Relaxed structures: amorphous Si71B13Al8Ti8 oxide

A learned potential made each cell by melting and quenching, and DFT then relaxed it at 0 K.

A cell of the glass, with its volume free (Al3B5O68Si25Ti3), relaxed in r2SCAN+rVV10:
104
Lattice="11.455 0 0 0 11.455 0 0 0 11.455" pbc="T T T"
O 1.857 3.556 0.1
O 4.348 2.695 0.201
B 0.433 7.363 0.557
Ti 6.109 2.773 0.686
O 10.703 3.348 0.849
O 8.617 6.205 0.835
Al 6.756 6.09 0.875
O 10.69 7.889 1.057
O 6.45 4.443 1.203
O 2.526 9.292 1.236
Si 2.242 10.889 1.202
Si 7.529 11.401 1.331
O 9.137 0.055 1.427
O 1.434 6.97 1.41
O 5.623 7.147 1.547
O 0.704 11.169 1.493
O 6.788 1.364 1.597
Si 9.501 7.163 1.866
O 3.326 0.059 2.256
Si 2.167 8.124 2.3
Al 10.65 11.419 2.271
Si 10.418 3.081 2.407
O 6.97 10.352 2.441
O 8.394 8.115 2.529
O 10.99 1.644 2.936
O 10.247 6.221 2.929
O 8.913 3.182 2.993
Si 5.048 7.234 3.031
O 3.488 7.628 3.063
Si 7.347 9.096 3.343
O 11.397 4.011 3.362
O 1.099 8.607 3.391
Si 3.435 0.734 3.701
O 2.453 2.053 3.663
O 5.174 5.774 3.736
O 10.666 10.433 3.675
O 5.999 8.31 3.8
O 4.92 1.206 4.062
Si 11.097 5.506 4.078
B 8.504 2.666 4.228
O 7.443 1.836 4.277
Ti 0.846 2.24 4.38
Si 0.065 9.302 4.398
O 1.053 6.019 4.665
O 8.119 9.563 4.683
O 2.869 11.16 4.842
Si 5.993 1.967 4.986
O 10.462 8.22 4.999
O 5.725 3.56 5.051
Si 5.1 5.036 5.159
O 10.129 5.335 5.339
B 1.59 11.094 5.336
O 0.836 0.79 5.413
O 9.179 2.959 5.399
Si 9.005 8.588 5.619
O 0.977 9.908 5.622
O 1.099 3.46 5.656
O 3.595 4.905 5.708
O 8.15 7.234 5.763
Ti 1.859 5.016 6.016
O 5.854 5.971 6.23
Si 9.461 4.264 6.332
O 5.961 1.315 6.464
Si 7.311 6.33 6.782
O 8.112 4.931 6.917
O 9.238 9.278 7.039
O 8.286 0.307 7.191
O 10.472 3.969 7.547
Si 6.98 1.119 7.709
O 1.495 4.96 7.794
Si 9.127 10.603 7.934
O 7.485 2.596 8.16
O 7.127 7.146 8.167
O 10.607 11.158 8.257
O 11.039 6.457 8.392
Si 0.012 4.889 8.451
B 0.219 10.448 8.715
O 6.276 0.215 8.883
O 0.126 9.088 8.905
O 5.89 4.516 9.045
O 1.364 11.161 8.982
O 4.738 6.602 9.268
O 8.374 10.192 9.3
Si 7.258 3.67 9.36
B 4.758 5.213 9.396
Si 6.109 7.471 9.393
Si 11.027 7.681 9.469
O 2.745 2.068 9.58
O 5.978 9.068 9.598
O 8.446 4.707 9.708
Si 6.86 10.448 9.814
O 11.394 4.263 9.941
O 3.665 4.579 9.895
O 9.518 7.632 10.004
Si 1.752 0.851 10.058
Al 8.603 6.263 10.428
O 0.388 1.642 10.567
O 7.029 2.68 10.62
Si 3.201 3.225 10.665
O 6.89 6.771 10.664
O 0.599 7.252 10.676
Si 0.343 3.19 11.082
O 2.573 0.083 11.219
O 6.955 10.834 11.362

A cell of the glass, with its volume free (Al2B4O65Si25Ti3), relaxed in r2SCAN+rVV10:
99
Lattice="11.2389 0 0 0 11.2389 0 0 0 11.2389" pbc="T T T"
O 3.522 3.434 0.024
O 7.906 8.908 0.148
Si 7.785 7.347 0.517
Al 0.967 1.155 0.824
Si 4.303 4.613 0.796
O 6.565 11.035 1.041
O 9.196 6.952 1.273
O 3.988 1.114 1.359
Si 1.346 9.411 1.378
O 9.38 1.533 1.557
O 6.624 7.101 1.617
O 0.104 8.388 1.579
O 0.832 10.898 1.605
O 1.233 2.587 1.684
O 5.48 3.931 1.703
O 3.25 5.363 1.782
Ti 5.361 0.41 2.252
Si 10.104 7.774 2.346
O 2.478 9.064 2.491
B 9.303 2.394 2.633
O 10.266 3.319 2.93
B 6.412 7.094 2.953
Si 0.63 3.068 3.073
O 9.164 8.906 3.131
O 4.748 10.238 3.142
Si 5.408 3.421 3.249
Si 2.863 4.999 3.331
O 5.585 1.814 3.382
O 5.135 7.131 3.361
O 8.244 2.279 3.465
O 1.359 4.447 3.507
O 10.695 6.892 3.625
Si 3.285 9.789 3.699
O 3.988 3.928 3.832
O 7.462 7.103 3.879
O 6.699 3.999 4.052
O 0.834 1.922 4.18
O 2.508 11.074 4.241
O 2.901 6.29 4.293
B 7.577 2.998 4.42
Si 8.239 8.417 4.365
Si 4.183 7.205 4.669
O 3.614 8.707 4.867
Si 1.809 1.019 5.105
O 7.211 9.427 5.066
Si 10.727 6.868 5.223
O 9.414 8.031 5.583
O 7.663 2.68 5.733
O 2.893 1.92 5.823
O 10.165 5.523 5.916
O 5.031 6.616 5.907
O 0.757 0.243 6.071
O 0.722 7.432 6.117
O 9.296 0.645 6.217
O 6.791 0.27 6.584
Si 6.825 9.902 6.591
Si 7.936 1.418 6.688
Si 10.665 0.148 6.943
O 3.68 4.55 6.956
Al 3.35 2.874 7.192
Si 4.337 5.96 7.235
Si 9.445 8.638 7.249
O 5.518 9.298 7.309
O 10.541 9.781 7.283
O 3.068 6.969 7.448
O 8.021 9.282 7.503
Si 1.491 7.081 7.579
Ti 10.223 5.545 7.755
O 4.826 2.443 8.007
O 0.742 5.705 8.085
O 9.673 7.278 8.059
O 7.904 2.01 8.191
O 4.474 0.145 8.29
O 10.751 1.059 8.254
O 2.039 2.418 8.343
O 5.447 6.108 8.433
O 9.281 4.243 8.52
O 1.275 8.207 8.711
Si 4.995 9.935 8.732
B 4.767 1.384 8.792
O 1.698 10.732 8.916
Ti 1.11 1.192 9.158
Si 8.143 3.27 9.174
O 3.764 9.081 9.326
O 6.826 4.142 9.49
Si 2.158 9.308 9.523
Si 6.148 5.581 9.799
O 6.243 10.088 9.775
O 4.884 1.453 10.184
O 7.358 6.516 10.423
O 8.558 0.071 10.648
O 8.713 2.704 10.571
O 2.234 1.225 10.817
O 10.972 1.285 10.792
O 4.983 5.548 10.923
Si 7.284 10.351 10.999
O 1.888 9.176 11.109
Si 9.38 1.37 11.177
Si 3.693 1.842 11.183

A cell of the glass, with its volume free (Al3B5O64Si24Ti2), relaxed in r2SCAN+rVV10:
98
Lattice="11.0119 0 0 0 11.0119 0 0 0 11.0119" pbc="T T T"
O 1.867 5.698 0.607
Si 10.18 1.988 0.975
Si 0.497 10.543 0.989
Si 6.368 4.576 1.138
O 10.197 3.586 1.238
O 7.192 5.939 1.286
Si 4.719 0.928 1.424
O 10.134 9.864 1.389
O 0.418 1.12 1.492
O 8.787 1.364 1.506
O 3.89 2.325 1.513
O 7.152 3.325 1.713
O 1.774 9.901 1.8
O 4.967 4.703 1.935
O 6.185 0.983 2.125
Si 1.714 5.653 2.201
O 3.946 10.781 2.271
Si 7.504 1.892 2.354
Si 3.942 3.588 2.525
O 8.804 7.664 2.495
B 2.862 10.055 2.56
Si 10.112 4.283 2.716
O 0.228 5.408 2.741
Si 7.94 6.386 2.67
O 2.579 4.403 2.765
O 2.045 7.114 2.806
Al 9.446 9.221 2.852
O 8.763 5.056 3.14
O 8.104 10.143 3.625
O 10.344 3.008 3.691
O 6.715 6.647 3.729
O 10.995 8.861 3.69
Si 1.395 8.205 3.816
O 2.799 9.274 3.791
O 7.893 2.159 3.917
O 4.439 2.923 3.901
O 5.458 9.671 4.538
Si 9.271 2.398 4.762
B 6.004 6.429 4.805
Si 7.03 9.969 4.816
O 4.639 6.961 5.003
Al 4.114 8.745 4.999
O 1.573 7.572 5.309
O 9.711 0.991 5.385
Si 4.196 2.821 5.49
O 7.525 8.621 5.624
O 7.049 0.164 5.947
O 3.057 1.781 5.917
O 9.289 3.531 5.948
O 3.789 4.342 5.928
O 6.161 5.558 5.864
O 1.048 0.177 6.128
O 5.534 2.256 6.125
Si 4.563 5.689 6.298
O 9.945 9.541 6.261
O 0.759 2.814 6.413
Si 10.463 0.048 6.467
B 2.015 7.965 6.524
O 3.212 8.696 6.588
Si 1.717 1.541 6.771
Si 8.638 8.758 6.775
Si 10.572 3.752 6.923
O 0.08 5.291 6.945
Si 6.432 1.236 6.986
O 8.997 7.266 7.235
O 7.525 2.25 7.644
O 3.962 6.377 7.56
O 1.393 7.57 7.683
O 10.274 0.469 8.006
O 7.979 9.519 8.054
O 5.619 0.576 8.24
Si 0.611 6.194 8.183
O 1.832 1.384 8.367
O 8.065 5.217 8.444
O 5.793 8.01 8.43
O 10.196 3.362 8.454
O 5.352 3.891 8.478
Ti 3.984 8.06 8.534
Ti 7.234 3.662 8.745
Si 8.847 6.604 8.708
O 1.674 5.355 9.038
Si 7.071 8.741 9.148
Al 0.473 0.713 9.236
O 10.386 6.479 9.202
O 3.959 9.786 9.163
B 9.634 2.797 9.537
Si 5.181 10.766 9.574
B 4.987 4.264 9.723
O 8.009 7.551 9.737
O 8.408 3.019 10.036
O 3.371 7.187 10.019
O 6.447 9.861 10.125
O 3.795 4.561 10.249
Si 2.684 5.733 10.233
O 10.445 1.913 10.3
O 0.807 10.548 10.43
O 6.13 4.29 10.55
O 4.805 0.68 10.843

A cell of the glass, with its volume free (Al3B5O68Si25Ti3), relaxed in r2SCAN+rVV10:
104
Lattice="11.4173 0 0 0 11.4173 0 0 0 11.4173" pbc="T T T"
O 2.428 5.696 0.22
Si 8.725 5.985 0.214
Si 2.053 7.284 0.259
O 1.762 3.425 0.478
O 9.699 11.351 0.553
O 7.905 7.285 0.768
O 0.875 0.462 0.859
O 4.264 9.894 1.288
O 9.668 5.572 1.481
Si 10.947 11.349 1.603
O 2.115 7.747 1.783
Si 7.271 7.382 2.259
O 6.02 8.358 2.284
O 11.286 9.959 2.366
O 6.924 5.836 2.62
O 10.463 0.99 2.728
Si 4.947 9.49 2.677
O 10.453 3.58 2.876
Si 10.241 5.174 2.923
O 1.33 2.222 3.093
O 0.263 5.882 3.188
Si 2.442 7.915 3.341
Si 11.154 2.26 3.435
O 3.536 3.083 3.369
B 6.649 4.771 3.386
B 0.784 9.874 3.385
O 5.515 10.776 3.446
O 7.507 3.696 3.513
O 8.238 7.927 3.46
O 3.779 8.773 3.544
B 2.186 3.134 3.614
O 1.493 10.959 3.833
O 1.111 8.656 3.925
O 5.46 4.74 4.074
O 2.594 6.515 4.126
O 9.371 5.61 4.232
O 1.642 4.077 4.448
Si 1.267 5.644 4.447
Si 4.592 3.464 4.526
Al 5.191 0.47 4.709
O 8.096 1.227 4.66
O 5.789 2.243 4.762
Si 7.492 2.734 4.835
O 3.522 0.892 4.908
O 10.799 2.045 4.992
Ti 8.672 7.089 4.992
O 10.333 10.474 5.249
Si 2.346 11.268 5.185
Ti 9.659 0.734 5.503
O 9.862 8.192 5.798
O 3.116 9.958 5.839
O 3.844 3.714 5.891
O 0.668 6.048 5.882
O 5.193 8.224 5.95
B 10.652 9.29 5.937
O 7.197 6.589 5.998
O 8.136 3.466 6.091
O 5.603 10.881 6.179
O 1.255 0.314 6.307
Si 4.531 9.59 6.498
Si 5.854 6.997 6.826
O 0.328 9.292 6.781
O 8.564 11.195 7.041
O 4.712 5.866 7.052
O 9.883 1.726 7.291
O 10.845 4.281 7.349
Si 3.762 4.558 7.269
Al 9.327 3.438 7.437
Si 0.623 5.345 7.358
Al 6.822 11.399 7.449
Si 0.857 10.671 7.488
O 6.454 1.671 7.634
O 2.199 4.858 7.619
O 4.458 9.423 8.102
Si 9.571 0.402 8.193
O 4.46 3.577 8.334
O 6.277 7.574 8.301
O 2.152 10.641 8.429
O 10.991 11.104 8.382
O 0.257 6.444 8.52
Si 5.378 2.284 8.689
O 6.843 10.188 8.651
O 4.347 1.003 8.779
Si 5.829 9.006 8.944
O 8.545 3.544 8.984
Si 3.022 0.261 9.337
O 8.822 0.542 9.582
O 2.013 1.457 9.749
O 6.189 2.808 10.005
Si 11.272 6.313 10.081
Si 7.687 3.391 10.331
O 9.684 6.391 10.381
O 5.482 8.972 10.512
O 0.424 4.87 10.619
O 3.495 10.817 10.584
O 10.754 1.991 10.662
O 3.102 8.209 10.896
Si 9.373 1.183 10.974
O 0.599 7.456 10.975
Ti 1.051 1.894 11.184
O 7.713 4.808 11.156
Si 4.087 9.457 11.182
O 8.29 2.285 11.407
B 1.553 4.669 11.386

A cell of the glass, with its volume free (Al2B4O65Si25Ti3), relaxed in r2SCAN+rVV10:
99
Lattice="11.3102 0 0 0 11.3102 0 0 0 11.3102" pbc="T T T"
O 1.727 3.428 0.087
O 8.276 0.359 0.214
B 9.299 4.202 0.268
Al 2.207 1.804 0.356
O 8.354 5.177 0.435
Ti 8.218 6.971 0.438
Si 7.745 1.87 0.525
O 9.002 2.888 0.489
O 3.961 6.495 0.5
Si 5.046 7.695 0.472
Si 0.679 4.422 0.71
O 1.391 5.877 0.72
O 6.526 7.289 1.005
O 4.485 8.964 1.316
O 9.477 7.821 1.479
O 5.149 0.175 2.048
O 7.119 1.908 2.018
O 2.38 1.723 2.09
O 0.218 3.98 2.248
Si 4.447 10.072 2.451
O 2.884 10.468 2.826
Si 5.95 1.288 2.926
Si 10.09 7.845 2.976
O 11.222 6.668 3.094
Si 2.268 0.617 3.165
O 9.126 4.693 3.327
O 4.999 2.492 3.458
Si 10.535 3.932 3.479
O 10.782 9.209 3.519
O 0.755 0.512 3.763
O 5.212 9.557 3.794
O 8.891 7.318 3.955
O 10.342 2.479 4.148
B 0.675 6.131 4.051
O 6.435 0.514 4.286
Si 8.461 5.805 4.345
O 6.89 5.618 4.353
O 1.825 6.476 4.508
O 3.123 1.092 4.602
O 3.049 3.883 4.639
Si 4.005 2.631 4.726
O 0.008 4.877 4.707
Si 11.216 1.354 4.917
O 4.496 6.425 4.928
Ti 0.229 9.967 5.025
Si 5.772 10.515 4.991
Al 3.072 5.537 5.288
O 10.466 0.055 5.539
B 3.17 11.135 5.492
Si 5.894 6.084 5.564
O 2.032 10.457 5.591
O 9.067 5.495 5.837
O 6.88 9.848 5.919
O 4.421 10.846 5.886
O 0.849 2.058 6.032
O 4.746 2.506 6.153
O 11.208 8.672 6.193
Si 10.544 5.072 6.271
O 6.613 7.299 6.339
O 5.827 4.859 6.616
O 2.857 5.478 6.987
O 0.113 6.19 6.958
Si 6.99 8.682 7.035
O 10.52 3.696 7.071
Si 5.327 3.512 7.316
Si 0.374 7.721 7.424
Si 0.446 2.699 7.502
O 8.496 8.589 7.615
O 1.899 8.056 7.808
O 6.622 2.851 8.035
O 1.555 3.599 8.208
O 5.995 9.05 8.242
Si 2.803 4.647 8.335
O 4.193 3.784 8.445
O 11.23 1.512 8.463
O 2.429 1.006 8.683
O 10.749 7.926 8.733
O 5.14 0.923 8.835
O 7.731 0.588 8.959
Si 9.268 8.474 9.035
Si 6.533 1.676 9.135
O 0.821 10.303 9.107
Si 0.957 0.603 9.349
Ti 2.175 9.116 9.281
Si 3.749 0.522 9.537
O 3.626 10.192 9.481
B 5.946 9.034 9.602
O 2.623 5.57 9.655
O 9.299 9.92 9.773
O 8.477 7.458 10.031
O 5.186 8.082 10.209
Si 8.029 10.835 10.155
O 6.718 9.879 10.376
O 6.678 2.251 10.661
O 2.108 7.972 10.67
O 0.921 0.877 10.917
O 3.673 1.16 10.995
Si 2.529 6.438 11.022
O 10.572 4.562 11.234

A cell of the glass, with its volume free (Al4B4O66Si24Ti3), relaxed in r2SCAN+rVV10:
101
Lattice="11.2976 0 0 0 11.2976 0 0 0 11.2976" pbc="T T T"
O 9.78 2.851 0.015
O 9.566 9.237 0.062
B 3.756 5.247 0.242
O 4.934 9.077 0.281
O 2.85 10.508 0.411
O 3.949 3.957 0.706
Ti 6.74 0.55 0.763
Si 2.566 0.752 0.765
O 4.322 6.273 1.028
O 9.874 0.141 1.341
B 9.887 3.11 1.323
O 9.402 6.991 1.29
O 7.548 10.262 1.388
O 1.151 0.863 1.502
Al 10.62 5.778 1.513
Si 9.136 10.023 1.484
O 3.559 1.579 1.728
O 9.415 4.39 1.703
Ti 4.892 7.829 1.662
Si 3.617 3.173 2.064
Si 11.043 0.841 2.211
O 7.192 3.951 2.222
O 6.575 1.481 2.33
O 10.469 2.378 2.308
B 8.289 4.681 2.5
O 3.517 8.48 2.649
O 2.26 3.757 2.714
O 9.834 9.251 2.718
O 0.159 5.369 2.942
O 6.255 7.54 2.897
Si 6.35 2.879 3.113
O 4.805 3.316 3.156
O 8.413 5.635 3.423
O 2.412 6.319 3.517
Si 1.56 4.95 3.569
O 1.052 8.739 3.645
O 11.248 11.266 3.566
Si 2.48 7.915 3.76
Si 11.003 9.658 3.805
Ti 7.218 6.77 4.21
O 6.893 2.982 4.649
O 1.515 4.395 5.109
O 6.291 5.536 5.189
O 8.228 7.844 5.241
O 3.174 8.011 5.218
O 10.341 9.499 5.242
Si 6.368 4.029 5.787
O 2.281 1.959 6.068
Si 9.204 8.781 6.144
O 4.876 3.552 6.258
Si 1.605 3.448 6.393
Si 2.898 7.839 6.796
O 8.277 9.945 6.784
O 3.546 10.991 6.934
O 0.101 3.274 6.99
O 1.392 8.421 6.984
O 7.284 3.985 7.139
O 10.068 7.889 7.192
Si 2.795 1.063 7.305
O 4.019 8.797 7.537
O 2.649 3.919 7.58
O 3.136 6.514 7.644
Si 4.209 3.525 7.728
B 3.852 10.049 7.881
Si 0.174 8.116 8.014
O 6.41 0.03 8.238
O 4.086 1.851 8.182
Si 7.585 10.196 8.241
O 1.594 0.734 8.292
Si 10.763 3.293 8.486
Si 6.868 4.514 8.632
O 6.947 8.745 8.631
O 9.493 2.291 8.769
O 5.238 4.191 8.768
O 7.232 6.067 8.758
O 0.62 6.749 8.813
O 10.272 4.753 8.925
O 0.004 9.315 9.028
Al 5.14 0.62 9.23
O 4.011 10.464 9.25
O 8.725 10.631 9.262
Al 3.405 6.829 9.38
O 0.637 2.842 9.491
Si 6.614 7.412 9.472
O 5.089 7.137 9.637
Si 1.089 1.317 9.733
O 7.571 3.663 9.821
Si 10.887 5.978 9.793
O 9.656 7.04 9.926
Al 10.267 10.317 9.91
O 2.75 8.327 10.101
Si 8.666 2.512 10.161
O 11.247 0.382 10.317
O 3.09 5.468 10.413
O 2.431 1.482 10.629
Si 3.625 9.498 10.704
O 5.34 0.697 10.946
O 7.878 1.318 10.913
O 7.362 7.605 10.947
Si 8.95 7.649 11.217
O 0.081 5.571 11.265
